Relaxed structures from a DFT study of N on O's site in amorphous In-Ga-Zn oxide (In:Ga:Zn = 2:1:1)

They can include metastable forms and reference structures, such as a clean host or a free molecule. Learned potentials proposed many of the starting structures, and made any amorphous part.

A periodic cell (Ga18In36NO98Zn18, charge +1), relaxed in r2SCAN:
171
Lattice="13.0108 0 0 0 13.0108 0 0 0 13.0108" pbc="T T T"
O 7.303 3.485 0.08
Zn 5.168 6.35 0.08
In 12.255 0.606 0.178
O 5.751 10.615 0.243
O 8.899 6.801 0.281
Zn 8.225 5.043 0.444
O 11.648 6.848 0.484
Zn 4.333 3.263 0.617
Zn 10.619 11.069 0.738
O 5.406 1.449 0.813
Ga 7.217 1.782 0.849
O 12.847 4.098 0.814
In 1.319 10.699 0.757
O 6.334 7.649 1.059
Ga 0.26 5.879 1.226
O 3.255 9.91 1.218
O 4.56 5.027 1.288
Zn 2.476 7.963 1.515
O 0.602 8.801 1.475
Zn 1.068 2.731 1.588
Zn 11.125 3.344 1.582
O 9.702 4.713 1.685
In 3.572 0.458 1.826
O 2.974 2.456 1.822
O 12.36 11.158 1.895
O 12.845 1.124 2.065
Zn 6.06 10.718 2.112
O 1.801 6.27 2.246
In 10.339 6.778 2.183
O 8.284 1.781 2.344
O 9.698 11.77 2.357
O 1.933 12.001 2.451
O 10.458 8.88 2.592
Zn 12.355 9.319 2.843
Ga 0.137 12.525 2.844
O 12.22 5.977 2.936
O 4.84 12.129 2.902
Ga 5.015 5.035 3.032
In 6.963 7.794 2.999
Zn 9.354 0.439 3.086
O 6.596 4.054 3.116
O 7.609 9.91 3.127
In 8.647 3.699 3.163
Ga 9.433 10.221 3.334
In 3.331 10.525 3.28
O 10.691 2.982 3.542
O 0.996 3.451 3.454
O 8.601 6.564 3.51
O 5.214 9.376 3.467
O 2.674 8.526 3.61
O 5.364 6.668 3.891
Ga 2.556 2.802 4.099
In 1.155 6.875 4.121
O 3.014 0.991 4.163
O 4.049 3.981 4.259
In 12.278 4.281 4.261
Ga 4.071 7.852 4.583
O 13.008 8.597 4.559
O 12.949 12.378 4.63
Zn 6.12 3.158 4.731
Ga 6.332 9.898 4.868
In 4.782 0.016 4.966
O 9.628 0.53 5.112
O 6.459 1.306 5.12
O 9.908 10.545 5.122
Ga 8.981 5.98 5.222
Zn 1.787 12.805 5.195
O 8.754 4.036 5.274
O 3.295 11.396 5.26
O 10.755 6.057 5.451
O 7.499 8.618 5.473
O 2.958 6.693 5.601
O 6.319 11.56 5.56
O 0.355 5.557 5.677
In 10.179 2.494 5.778
In 11.302 12 5.801
O 12.073 3.083 6.035
O 4.911 8.889 5.981
O 2.244 3.031 6.06
In 7.797 12.949 6.058
Ga 0.42 9.114 6.226
In 3.426 4.736 6.263
N 6.058 3.916 6.504
O 7.962 6.32 6.689
Ga 11.954 6.327 6.757
In 8.911 9.503 6.754
O 5.34 5.17 6.912
In 6.176 7.382 6.923
O 2.141 9.124 6.899
O 1.327 0.032 7.008
O 4.313 0.56 7.014
In 3.822 10.416 7.05
O 12.437 10.501 6.964
In 0.563 3.92 7.234
O 12.933 7.738 7.443
In 7.829 4.392 7.528
O 8.701 11.522 7.464
O 11.248 0.092 7.627
In 5.487 2.169 7.644
O 9.318 2.794 7.791
O 10.169 8.256 7.815
O 7.149 0.775 7.922
In 2.566 1.43 7.858
In 2.62 7.331 7.9
O 2.2 5.282 8.006
O 11.969 5.143 8.244
O 7.412 8.576 8.263
In 0.72 11.607 8.283
O 4.719 7.442 8.443
O 3.789 2.992 8.546
O 5.401 10.823 8.617
Ga 9.996 12.217 8.644
O 0.921 2.46 8.662
O 2.736 10.946 8.819
Zn 12.378 1.312 8.891
Zn 8.845 7.245 8.872
In 11.837 8.94 8.851
Zn 7.033 12.194 9.028
Ga 8.224 1.886 9.09
O 6.709 3.102 9.137
O 8.792 5.358 9.133
In 10.341 3.979 9.434
Ga 6.454 9.504 9.519
O 10.742 10.791 9.547
O 0.329 10.11 9.705
O 9.024 0.295 9.766
In 2.802 4.185 9.851
O 2.201 7.873 9.926
Ga 4.192 11.732 9.87
O 0.182 12.839 9.901
O 3.316 0.422 9.967
Zn 12.769 5.895 9.971
O 11.369 2.3 10.207
Zn 5.214 6.835 10.242
O 7.712 10.756 10.214
Ga 2.084 9.689 10.316
O 11.961 7.59 10.52
O 0.956 4.576 10.645
O 8.699 2.869 10.658
O 5.781 12.593 10.696
O 9.015 7.979 10.776
O 3.714 5.728 10.887
O 5.921 8.598 11.017
In 6.659 3.868 11.1
O 11.178 4.95 11.092
In 9.596 9.983 11.069
O 3.697 10.425 11.11
Zn 12.249 11.369 11.065
In 1.708 0.356 11.325
In 9.695 1.274 11.621
O 4.658 3.101 11.606
O 6.449 5.91 11.557
Ga 2.523 6.951 11.564
In 4.718 1.049 11.732
In 12.555 3.437 11.739
In 10.376 6.688 11.778
O 1.481 9.454 12.043
In 7.151 11.664 12.146
O 10.74 12.505 12.219
O 11.347 9.888 12.277
O 0.782 1.886 12.365
In 7.489 8.161 12.428
In 12.808 8.348 12.487
O 0.507 12.072 12.464
O 7.893 0.545 12.633
O 1.072 6.609 12.59
Ga 4.289 9.613 12.672
O 3.234 0.054 12.788
O 3.763 7.772 12.763
O 8.479 10.121 12.814
O 10.948 2.273 12.998

A periodic cell (Ga18In36NO98Zn18, charge +1), relaxed in HSE06:
171
Lattice="13.0108 0 0 0 13.0108 0 0 0 13.0108" pbc="T T T"
In 12.269 0.631 0.149
O 7.339 3.451 0.094
Zn 5.168 6.336 0.095
O 5.77 10.587 0.248
O 8.892 6.788 0.283
Zn 8.23 5.027 0.468
O 11.641 6.874 0.512
Zn 4.401 3.219 0.657
Zn 10.628 11.09 0.746
O 12.838 4.102 0.785
In 1.33 10.715 0.755
O 5.44 1.391 0.869
Ga 7.242 1.755 0.872
O 6.33 7.659 1.039
Ga 0.228 5.878 1.222
O 3.258 9.914 1.209
O 4.622 4.993 1.314
Zn 1.09 2.717 1.511
Zn 11.099 3.356 1.542
Zn 2.449 7.967 1.507
O 0.6 8.83 1.469
O 9.692 4.722 1.721
In 3.594 0.428 1.86
O 3.003 2.432 1.868
O 12.365 11.17 1.886
O 12.877 1.117 2.024
Zn 6.07 10.712 2.12
In 10.329 6.785 2.217
O 8.325 1.786 2.348
O 1.744 6.285 2.25
O 9.696 11.76 2.381
O 1.936 11.978 2.479
O 10.468 8.878 2.619
Zn 12.36 9.337 2.849
Ga 0.138 12.53 2.827
O 12.177 5.925 2.943
O 4.839 12.092 2.922
In 6.939 7.81 2.969
Zn 9.352 0.429 3.124
Ga 5.084 5.015 3.051
In 8.677 3.688 3.198
O 6.645 4.035 3.191
O 7.62 9.902 3.153
In 3.344 10.506 3.277
O 1.042 3.432 3.387
Ga 9.446 10.215 3.361
O 10.712 2.947 3.516
O 8.559 6.596 3.478
O 5.237 9.36 3.482
O 2.696 8.527 3.58
O 5.37 6.667 3.874
Ga 2.617 2.772 3.974
In 1.126 6.889 4.117
O 3.039 0.963 4.168
O 4.087 3.946 4.233
In 12.338 4.186 4.179
Ga 4.07 7.836 4.561
O 0.057 8.639 4.562
O 12.931 12.407 4.609
Zn 6.1 3.077 4.761
Ga 6.351 9.889 4.88
O 6.506 1.22 5.016
In 4.799 13.001 4.979
O 9.616 0.541 5.146
O 9.937 10.561 5.145
Ga 8.947 6.085 5.212
Zn 1.794 12.736 5.161
O 8.88 4.125 5.283
O 3.316 11.363 5.274
O 10.623 6.579 5.498
O 2.914 6.673 5.519
O 7.522 8.651 5.528
O 0.231 5.577 5.626
O 6.312 11.534 5.602
In 10.179 2.486 5.785
In 11.333 12 5.821
O 2.206 3.081 5.987
O 12.055 3.106 5.988
O 4.905 8.849 5.979
In 7.785 12.938 6.082
In 3.404 4.757 6.171
Ga 0.438 9.118 6.249
N 6.038 3.842 6.535
O 7.852 6.289 6.642
Ga 11.881 6.401 6.728
In 8.938 9.515 6.769
O 5.304 5.074 6.861
O 2.168 9.077 6.906
O 1.343 0.019 6.977
O 4.293 0.651 6.961
In 6.165 7.4 6.952
O 12.502 10.536 6.974
In 3.831 10.378 7.058
In 0.495 4.005 7.184
In 7.825 4.381 7.475
O 12.907 7.764 7.455
O 8.706 11.527 7.48
O 11.249 0.092 7.627
In 2.499 1.565 7.612
In 5.448 2.178 7.754
O 9.294 2.785 7.775
O 7.121 0.771 7.932
O 2.176 5.296 7.931
In 2.626 7.323 7.932
O 10.143 8.361 7.941
O 11.906 5.186 8.19
O 7.391 8.548 8.292
In 0.772 11.643 8.307
O 4.701 7.375 8.438
O 0.886 2.518 8.548
O 3.722 2.929 8.618
O 5.406 10.8 8.637
Ga 10.004 12.225 8.651
O 2.757 10.925 8.817
Zn 12.394 1.335 8.887
Zn 8.837 7.255 8.909
In 11.864 8.975 8.88
Ga 8.214 1.887 9.084
O 8.79 5.356 9.055
Zn 7.046 12.189 9.055
O 6.706 3.088 9.179
In 10.295 3.984 9.442
Ga 6.472 9.498 9.546
O 10.764 10.831 9.586
O 0.351 10.14 9.709
O 9.024 0.305 9.761
In 2.698 4.21 9.767
Zn 12.687 5.915 9.93
O 2.191 7.869 9.937
Ga 4.208 11.7 9.898
O 0.218 12.877 9.9
O 3.373 0.364 10.076
O 11.374 2.341 10.178
O 7.736 10.737 10.227
Zn 5.202 6.793 10.254
Ga 2.09 9.681 10.33
O 11.951 7.619 10.543
O 0.888 4.6 10.595
O 8.707 2.861 10.655
O 5.815 12.552 10.737
O 3.656 5.688 10.844
O 9.021 7.97 10.811
O 5.941 8.561 11.02
In 6.646 3.823 11.138
O 11.138 4.973 11.082
In 9.614 9.965 11.066
O 3.714 10.379 11.114
Zn 12.26 11.39 11.07
In 1.734 0.367 11.343
In 9.68 1.269 11.623
O 6.415 5.855 11.56
Ga 2.508 6.923 11.563
O 4.73 3.02 11.683
In 12.53 3.454 11.713
In 4.729 0.983 11.777
In 10.385 6.705 11.815
O 1.467 9.475 12.048
In 7.172 11.641 12.161
O 10.755 12.532 12.231
O 0.79 1.916 12.339
O 11.35 9.899 12.28
In 7.502 8.165 12.436
In 12.81 8.366 12.5
O 0.521 12.094 12.466
O 1.058 6.621 12.596
O 7.915 0.517 12.654
Ga 4.299 9.587 12.684
O 3.751 7.746 12.757
O 8.491 10.106 12.803
O 3.221 0.058 12.854
O 10.954 2.283 12.958

A periodic cell (Ga18In36NO98Zn18, net moment 1 μB), relaxed in r2SCAN:
171
Lattice="13.0108 0 0 0 13.0108 0 0 0 13.0108" pbc="T T T"
In 12.238 0.573 0.175
O 7.334 3.377 0.208
Zn 5.21 6.334 0.216
O 5.817 10.421 0.188
Zn 8.052 5.189 0.274
O 8.938 6.945 0.27
O 11.677 6.857 0.428
Zn 4.288 3.223 0.664
Zn 10.507 11.061 0.677
O 12.85 4.077 0.752
In 1.338 10.702 0.768
O 5.364 1.35 0.872
Ga 7.18 1.678 0.923
Ga 0.224 5.864 1.097
O 6.414 7.601 1.1
O 4.555 4.968 1.344
O 3.244 9.823 1.278
O 9.636 4.74 1.441
Zn 2.458 7.888 1.447
Zn 11.097 3.404 1.478
O 0.6 8.793 1.475
Zn 1.03 2.725 1.625
O 2.922 2.405 1.791
O 12.337 11.168 1.832
In 3.503 0.413 1.909
O 12.872 1.08 2.046
In 10.275 6.777 2.084
Zn 5.995 10.687 2.074
O 1.725 6.236 2.165
O 8.236 1.715 2.418
O 9.738 11.796 2.376
O 1.919 11.9 2.528
O 10.402 8.87 2.584
Zn 12.275 9.382 2.76
Ga 0.121 12.486 2.843
In 8.62 3.736 2.935
O 12.141 5.97 2.891
O 4.79 12.071 2.929
O 7.606 9.927 3.036
Zn 9.411 0.457 3.134
Ga 4.988 4.931 3.107
In 7.02 7.761 3.056
O 6.545 3.946 3.208
Ga 9.41 10.244 3.328
O 10.665 3.06 3.411
O 5.217 9.349 3.378
In 3.315 10.38 3.375
O 0.94 3.387 3.495
O 8.607 6.413 3.474
O 5.4 6.616 3.813
O 2.685 8.287 3.812
In 0.886 6.939 3.91
O 3 0.99 4.199
Ga 2.512 2.827 4.206
In 12.223 4.266 4.239
O 3.858 4.119 4.313
O 12.938 8.701 4.503
O 12.942 12.358 4.622
Ga 4.178 7.711 4.685
Ga 6.369 9.899 4.778
Zn 6.593 3.155 4.925
In 4.76 12.961 4.995
O 9.653 0.584 5.142
O 8.575 3.869 5.09
O 9.88 10.593 5.116
O 6.43 1.289 5.25
Ga 8.839 5.806 5.224
Zn 1.794 12.717 5.212
O 7.579 8.605 5.32
O 3.275 11.307 5.319
O 10.624 5.81 5.531
O 6.396 11.576 5.453
O 0.346 5.651 5.591
In 10.091 2.586 5.836
In 11.314 12.002 5.807
O 5.027 8.987 5.852
O 12.028 3.12 6.036
O 2.26 3.02 6.131
In 7.849 12.916 6.058
O 4 6.602 6.234
Ga 0.418 9.073 6.207
In 3.81 4.487 6.521
O 7.66 6.173 6.528
N 5.808 3.705 6.593
Ga 11.882 6.3 6.722
In 8.863 9.482 6.716
O 2.143 8.943 6.833
O 1.245 0.027 6.999
O 4.225 0.455 7.034
In 6.007 7.427 7.049
O 12.461 10.491 6.953
In 3.853 10.216 7.144
In 0.612 3.979 7.187
O 12.803 7.739 7.374
O 8.71 11.496 7.48
O 11.228 0.114 7.609
In 5.484 1.931 7.728
In 2.496 1.436 7.804
O 9.176 2.906 7.787
O 10.107 8.253 7.809
O 7.195 0.687 7.949
In 7.325 4.616 7.92
O 2.315 5.248 8
In 2.819 7.293 7.995
O 12.014 5.142 8.22
O 7.37 8.641 8.207
In 0.719 11.58 8.295
O 4.59 8.474 8.449
O 5.757 5.889 8.543
O 0.89 2.493 8.633
O 3.788 2.933 8.551
O 5.417 10.985 8.603
Ga 10.009 12.227 8.634
In 11.803 8.925 8.821
O 2.702 10.91 8.843
Zn 12.368 1.323 8.853
Zn 8.743 7.347 8.923
Zn 7.092 12.05 8.994
Ga 8.238 1.873 9.072
O 6.627 2.956 9.236
O 8.8 5.455 9.159
In 10.306 4.028 9.353
Ga 6.117 9.358 9.432
O 10.744 10.791 9.518
O 0.321 10.06 9.708
O 9.041 0.282 9.777
In 2.837 4.138 9.882
O 2.158 7.806 9.945
Ga 4.194 11.744 9.864
O 0.138 12.828 9.881
O 3.284 0.395 10.008
Zn 12.798 5.891 9.96
O 11.327 2.332 10.128
Zn 5.543 6.522 10.341
Ga 2.112 9.646 10.286
O 7.586 10.637 10.256
O 11.97 7.581 10.491
O 8.678 2.859 10.665
O 0.991 4.573 10.655
O 9.012 8.011 10.79
O 5.745 12.617 10.752
O 3.805 5.695 10.862
O 11.183 4.955 11.043
O 6.015 8.342 10.985
In 9.549 10.01 11.007
Zn 12.224 11.339 11.048
O 3.803 10.321 11.055
In 6.633 3.623 11.246
In 1.667 0.303 11.32
Ga 2.601 6.892 11.538
In 9.661 1.267 11.63
O 4.584 3.015 11.667
In 12.535 3.396 11.656
In 10.367 6.696 11.734
In 4.628 0.958 11.843
O 6.596 5.642 11.852
O 1.551 9.474 12.044
In 7.114 11.663 12.107
O 11.328 9.866 12.227
O 10.72 12.5 12.199
O 0.747 1.848 12.311
In 12.835 8.373 12.418
O 1.109 6.637 12.537
In 7.505 8.343 12.516
O 0.474 12.027 12.451
O 7.883 0.51 12.661
Ga 4.241 9.562 12.69
O 3.785 7.712 12.794
O 8.566 10.246 12.843
O 3.15 12.925 12.865
O 10.957 2.252 12.954

A periodic cell (Ga18In36NO98Zn18, net moment 1 μB), relaxed in HSE06:
171
Lattice="13.0108 0 0 0 13.0108 0 0 0 13.0108" pbc="T T T"
In 12.238 0.594 0.149
O 7.371 3.333 0.221
Zn 5.212 6.328 0.214
O 5.798 10.447 0.218
Zn 8.054 5.164 0.279
O 8.95 6.918 0.253
O 11.678 6.871 0.429
Zn 4.332 3.183 0.711
O 12.846 4.087 0.722
Zn 10.523 11.068 0.69
In 1.338 10.71 0.773
O 5.371 1.306 0.93
Ga 7.181 1.643 0.939
Ga 0.215 5.869 1.089
O 6.427 7.606 1.073
O 4.592 4.949 1.344
O 3.233 9.818 1.286
Zn 11.082 3.421 1.439
Zn 2.433 7.892 1.424
O 9.615 4.746 1.474
O 0.592 8.808 1.461
Zn 1.025 2.722 1.596
O 12.339 11.167 1.838
O 2.932 2.409 1.881
In 3.503 0.401 1.957
O 12.892 1.065 2.009
In 10.264 6.778 2.088
Zn 5.997 10.695 2.102
O 1.7 6.25 2.165
O 8.238 1.678 2.428
O 9.731 11.768 2.396
O 10.408 8.859 2.6
O 1.912 11.881 2.555
Zn 12.277 9.381 2.763
Ga 0.117 12.488 2.834
In 8.63 3.68 2.932
O 12.128 5.97 2.881
In 7.005 7.777 3.025
O 4.779 12.056 2.961
Ga 5.033 4.94 3.099
O 7.611 9.909 3.068
Zn 9.395 0.42 3.175
O 6.576 3.952 3.227
O 10.678 3.047 3.37
O 5.225 9.344 3.4
Ga 9.417 10.223 3.356
In 3.32 10.372 3.386
O 0.93 3.388 3.465
O 8.593 6.473 3.464
O 5.406 6.634 3.789
O 2.69 8.294 3.819
In 0.875 6.949 3.9
Ga 2.541 2.825 4.085
O 3.012 0.981 4.21
In 12.218 4.256 4.19
O 3.852 4.145 4.258
O 12.967 8.71 4.506
O 12.92 12.391 4.611
Ga 4.194 7.731 4.671
Ga 6.379 9.898 4.804
Zn 6.629 3.163 4.958
In 4.773 12.966 5.015
O 8.604 3.871 5.073
O 9.911 10.589 5.136
O 9.628 0.591 5.174
Ga 8.811 5.821 5.195
Zn 1.796 12.676 5.191
O 6.437 1.284 5.252
O 3.29 11.293 5.334
O 7.59 8.63 5.378
O 10.58 5.893 5.522
O 6.406 11.58 5.458
O 0.316 5.663 5.56
In 10.081 2.579 5.839
In 11.336 11.99 5.824
O 5.031 8.99 5.862
O 11.992 3.164 5.993
O 2.251 3.067 6.061
In 7.82 12.94 6.096
O 4.01 6.619 6.211
Ga 0.432 9.073 6.215
In 3.78 4.532 6.407
O 7.566 6.105 6.458
N 5.724 3.683 6.599
Ga 11.857 6.32 6.695
In 8.866 9.517 6.74
O 2.149 8.926 6.85
O 1.262 0.006 6.984
O 4.212 0.515 7.014
In 6.021 7.442 7.048
O 12.51 10.51 6.956
In 0.583 4.016 7.117
In 3.854 10.201 7.158
O 12.769 7.754 7.361
O 8.701 11.52 7.493
O 11.233 0.097 7.609
In 2.452 1.514 7.643
In 5.438 1.951 7.813
O 9.177 2.896 7.781
O 10.106 8.318 7.843
In 7.306 4.64 7.935
O 2.327 5.259 7.939
O 7.154 0.705 7.989
In 2.855 7.294 7.994
O 12 5.157 8.182
O 7.374 8.629 8.218
In 0.755 11.595 8.313
O 4.598 8.476 8.443
O 0.856 2.524 8.525
O 5.763 5.909 8.533
O 3.727 2.841 8.648
O 5.419 10.974 8.63
Ga 10.011 12.23 8.641
Zn 12.378 1.329 8.85
In 11.819 8.944 8.826
Zn 8.766 7.366 8.938
O 2.715 10.893 8.857
Zn 7.083 12.059 9.035
Ga 8.237 1.882 9.067
O 8.827 5.463 9.094
O 6.64 3.009 9.228
In 10.305 4.034 9.328
Ga 6.132 9.346 9.438
O 10.748 10.805 9.536
O 0.33 10.069 9.704
O 9.05 0.297 9.772
In 2.77 4.173 9.803
Zn 12.761 5.9 9.923
O 2.175 7.801 9.939
Ga 4.205 11.709 9.905
O 0.164 12.843 9.883
O 3.322 0.332 10.126
O 11.334 2.367 10.097
Zn 5.54 6.491 10.346
Ga 2.116 9.634 10.293
O 7.608 10.627 10.267
O 11.976 7.598 10.493
O 0.956 4.582 10.618
O 8.662 2.836 10.669
O 3.776 5.663 10.838
O 9.041 8.008 10.802
O 5.766 12.582 10.798
O 11.162 4.966 11.021
O 6.042 8.318 10.979
In 9.562 10.004 11.013
Zn 12.238 11.342 11.05
O 3.808 10.285 11.075
In 1.676 0.306 11.347
In 6.638 3.582 11.276
Ga 2.603 6.88 11.53
In 9.63 1.254 11.644
In 12.519 3.406 11.629
O 4.666 2.938 11.742
In 10.39 6.703 11.742
In 4.632 0.897 11.896
O 6.593 5.601 11.852
O 1.534 9.494 12.043
In 7.125 11.624 12.125
O 11.333 9.873 12.226
O 10.719 12.515 12.216
O 0.738 1.865 12.287
In 12.838 8.383 12.419
O 1.115 6.652 12.541
In 7.531 8.306 12.493
O 0.474 12.04 12.462
O 7.884 0.471 12.682
Ga 4.247 9.554 12.716
O 3.784 7.703 12.785
O 8.559 10.204 12.834
O 10.952 2.259 12.917
O 3.122 12.949 12.941

A periodic cell (Ga18In36NO98Zn18, charge -1), relaxed in r2SCAN:
171
Lattice="13.0108 0 0 0 13.0108 0 0 0 13.0108" pbc="T T T"
In 12.237 0.574 0.179
O 7.329 3.382 0.19
Zn 5.207 6.34 0.242
O 5.823 10.434 0.184
Zn 8.048 5.187 0.294
O 8.936 6.948 0.281
O 11.666 6.854 0.431
Zn 4.298 3.233 0.665
Zn 10.495 11.065 0.667
O 12.842 4.074 0.759
In 1.345 10.697 0.763
O 5.379 1.346 0.869
Ga 7.194 1.687 0.913
Ga 0.216 5.862 1.098
O 6.411 7.616 1.116
O 3.251 9.822 1.268
O 4.566 4.971 1.362
Zn 11.079 3.394 1.488
O 9.623 4.737 1.462
Zn 2.465 7.891 1.459
O 0.601 8.791 1.473
Zn 1.032 2.725 1.633
O 2.924 2.403 1.764
O 12.34 11.163 1.835
In 3.519 0.419 1.907
O 12.876 1.073 2.05
In 10.271 6.765 2.1
Zn 6.01 10.683 2.07
O 1.721 6.234 2.155
O 8.325 1.731 2.345
O 9.738 11.79 2.371
O 1.928 11.897 2.52
O 10.406 8.859 2.59
Zn 12.278 9.378 2.761
Ga 0.133 12.478 2.845
O 12.147 5.971 2.893
O 4.795 12.054 2.913
In 8.611 3.732 2.974
O 7.614 9.93 3.024
Zn 9.415 0.454 3.144
Ga 5.013 4.907 3.125
In 7.033 7.758 3.073
O 6.534 3.872 3.194
Ga 9.414 10.24 3.326
O 10.675 3.067 3.42
O 5.225 9.34 3.368
In 3.329 10.377 3.366
O 0.942 3.371 3.505
O 8.604 6.398 3.491
O 5.419 6.601 3.821
O 2.699 8.272 3.794
In 0.898 6.931 3.911
O 3.023 0.997 4.186
Ga 2.519 2.834 4.23
In 12.228 4.266 4.244
O 3.814 4.168 4.302
O 12.955 8.699 4.499
O 12.965 12.349 4.625
Ga 4.182 7.687 4.685
Ga 6.359 9.884 4.782
O 6.556 1.146 4.998
Zn 6.542 3.092 4.952
In 4.811 12.958 4.974
O 9.711 0.563 5.138
O 8.592 3.875 5.114
O 9.889 10.586 5.111
Zn 1.826 12.724 5.206
Ga 8.835 5.799 5.257
O 7.592 8.609 5.299
O 3.29 11.306 5.305
O 10.631 5.837 5.522
O 6.373 11.507 5.548
O 0.358 5.653 5.591
In 10.102 2.578 5.846
O 5.02 8.969 5.843
In 11.321 12.007 5.799
O 12.041 3.13 6.041
In 7.859 12.888 6.017
O 2.284 3.02 6.148
O 3.999 6.606 6.242
Ga 0.424 9.072 6.207
In 3.873 4.482 6.528
N 5.822 3.692 6.594
O 7.683 6.233 6.564
Ga 11.889 6.293 6.722
In 8.857 9.482 6.714
O 2.147 8.943 6.829
O 12.461 10.488 6.947
O 1.273 0.018 6.994
O 4.246 0.47 7
In 6 7.45 7.069
In 3.86 10.232 7.135
In 0.635 3.981 7.192
O 12.798 7.741 7.372
O 8.731 11.499 7.467
O 11.264 0.089 7.624
In 5.484 1.96 7.713
In 2.511 1.432 7.81
O 9.253 2.834 7.802
O 10.092 8.253 7.822
O 7.201 0.695 7.901
In 7.2 4.641 7.905
O 2.337 5.245 8.008
In 2.836 7.294 7.997
O 12.017 5.141 8.219
O 7.366 8.672 8.212
In 0.707 11.588 8.291
O 4.573 8.529 8.449
O 0.887 2.483 8.626
O 3.784 2.897 8.614
O 5.756 5.995 8.614
O 5.412 11.01 8.609
Ga 10.011 12.232 8.631
In 11.796 8.923 8.817
O 2.693 10.915 8.84
Zn 12.367 1.327 8.861
Zn 8.712 7.309 8.894
Zn 7.088 12.07 8.966
Ga 8.23 1.872 9.057
O 8.749 5.417 9.132
O 6.615 2.912 9.275
In 10.277 4.013 9.35
Ga 6.112 9.382 9.436
O 10.741 10.792 9.521
O 0.313 10.059 9.701
O 9.027 0.276 9.772
In 2.842 4.146 9.896
O 2.163 7.808 9.945
Ga 4.185 11.749 9.867
O 0.139 12.826 9.889
O 3.275 0.392 10.009
Zn 12.782 5.884 9.958
O 11.333 2.326 10.147
O 7.587 10.656 10.241
Ga 2.105 9.65 10.28
Zn 5.53 6.568 10.397
O 11.957 7.58 10.492
O 8.694 2.867 10.655
O 0.98 4.57 10.652
O 8.986 7.992 10.78
O 5.737 12.623 10.754
O 3.797 5.696 10.9
O 11.165 4.955 11.034
O 5.986 8.404 11.022
In 9.534 9.991 10.986
Zn 12.217 11.341 11.048
O 3.781 10.336 11.065
In 6.64 3.645 11.238
In 1.667 0.305 11.327
Ga 2.588 6.899 11.547
In 9.669 1.274 11.616
O 4.585 3.032 11.679
In 12.528 3.398 11.661
In 10.353 6.694 11.735
In 4.631 0.977 11.835
O 6.597 5.664 11.876
O 1.535 9.468 12.037
In 7.116 11.674 12.094
O 11.314 9.863 12.221
O 10.724 12.505 12.197
O 0.743 1.849 12.315
In 12.821 8.372 12.421
O 1.09 6.633 12.531
In 7.502 8.346 12.53
O 0.473 12.025 12.455
O 7.887 0.516 12.643
Ga 4.26 9.557 12.679
O 3.78 7.713 12.801
O 8.567 10.249 12.829
O 3.157 12.936 12.862
O 10.956 2.253 12.958
